Relaxed structures: In0.75Ga0.25As/In0.25Al0.75As on In0.25Al0.75As(001)

Each layer is strained to the substrate's lattice, and an alloy is one quasirandom cell.

Bulk In0.75Ga0.25As, strained in its (001) plane (16 As, 4 Ga and 12 In atoms), relaxed in r2SCAN+rVV10:
32
Lattice="8.1614 0 0 0 8.1614 0 0 0 12.387" pbc="T T T"
In 8.145 0.027 0.74
Ga 4.101 4.057 0.748
In 8.149 4.058 0.738
In 4.096 0.021 0.75
As 2.15 4.065 2.227
As 2.048 0.007 2.327
As 6.017 4.078 2.251
As 6.113 0 2.351
In 2.106 2.062 3.895
In 6.058 2.065 3.899
In 2.11 6.093 3.899
In 6.063 6.095 3.901
As 0.001 2.052 5.39
As 8.157 6.11 5.414
As 4.083 2.042 5.603
As 4.101 6.119 5.628
Ga 4.099 0.017 7.009
In 8.136 0.016 6.994
Ga 4.101 4.064 7.006
In 8.137 4.066 6.994
As 2.133 4.081 8.427
As 6.013 0.095 8.546
As 6.025 3.992 8.522
As 2.139 8.16 8.451
In 2.085 2.056 10.037
Ga 6.058 2.061 10.036
In 2.1 6.105 10.038
In 6.068 6.109 10.041
As 8.058 2.042 11.46
As 4.168 2.132 11.608
As 0.005 6.126 11.559
As 4.082 6.024 11.706

A superlattice of the two layers (17 Al, 48 As, 5 Ga and 26 In atoms), relaxed in r2SCAN:
96
Lattice="8.1614 0 0 0 8.1614 0 0 0 35.8621" pbc="T T T"
In 4.108 0.002 0.778
In 8.133 0.002 0.821
Ga 4.12 4.082 0.829
In 8.142 4.082 0.838
As 2.16 4.093 2.285
As 6.017 4.083 2.343
As 2.063 8.15 2.361
As 6.098 8.16 2.416
In 2.113 2.059 3.917
In 6.057 2.059 3.962
In 2.117 6.102 3.965
In 6.061 6.103 3.971
As 0.014 2.051 5.424
As 8.161 6.113 5.467
As 4.073 2.043 5.645
As 4.101 6.122 5.687
In 8.138 0.022 7.031
Ga 4.096 4.062 7.048
In 8.139 4.062 7.033
Ga 4.095 0.022 7.051
As 2.138 0 8.482
As 2.133 4.08 8.466
As 6.014 0.097 8.572
As 6.023 3.99 8.555
In 2.087 2.05 10.063
Ga 6.055 2.057 10.057
In 2.104 6.11 10.062
In 6.066 6.114 10.064
As 8.057 2.037 11.467
As 4.168 2.118 11.628
As 0.007 6.13 11.57
As 4.082 6.038 11.731
In 8.147 0.031 13.132
Ga 4.094 4.054 13.127
In 8.153 4.055 13.115
In 4.09 0.025 13.184
As 2.147 4.048 14.598
As 6.018 4.072 14.604
As 2.024 0.019 14.746
As 6.134 0.002 14.756
In 2.085 2.082 16.309
In 6.082 2.087 16.27
In 2.084 6.07 16.262
In 6.083 6.069 16.26
As 8.143 2.168 17.825
As 8.152 5.989 17.809
As 4.098 6.115 17.94
As 4.106 2.044 17.957
Al 4.114 4.082 19.319
Al 8.124 4.081 19.309
Al 4.12 8.158 19.308
In 8.117 8.157 19.253
As 2.034 4.08 20.606
As 2.124 8.16 20.67
As 6.034 0.006 20.843
As 6.121 4.074 20.776
In 2.049 2.057 22.229
Al 6.109 2.053 22.224
In 2.05 6.104 22.227
Al 6.11 6.108 22.188
As 4.179 2.047 23.733
As 8.061 2.039 23.715
As 4.2 6.112 23.698
As 8.043 6.121 23.682
Al 4.125 4.095 25.074
Al 8.111 4.096 25.073
Al 4.127 8.144 25.077
Al 8.114 8.145 25.075
As 2.046 4.177 26.372
As 2.04 8.063 26.388
As 6.121 -0.001 26.523
As 6.109 4.081 26.507
In 2.06 2.047 27.887
Al 6.107 2.049 27.888
Al 2.056 6.11 27.876
Al 6.109 6.112 27.887
As 8.152 6.038 29.231
As 8.052 2.122 29.326
As 4.095 6.125 29.304
As 4.197 2.034 29.398
Al 4.129 4.101 30.725
Al 8.108 4.104 30.727
Al 4.132 8.14 30.746
In 8.097 8.136 30.79
As 2.038 4.084 31.986
As 2.154 8.16 32.133
As 6.118 4.104 32.204
As 5.988 8.147 32.35
In 2.076 2.092 33.649
Al 6.091 2.086 33.657
In 2.079 6.073 33.654
Al 6.091 6.081 33.686
As 8.069 2.049 35.08
As 8.075 6.117 35.087
As 4.181 2.163 35.183
As 4.177 6.002 35.192
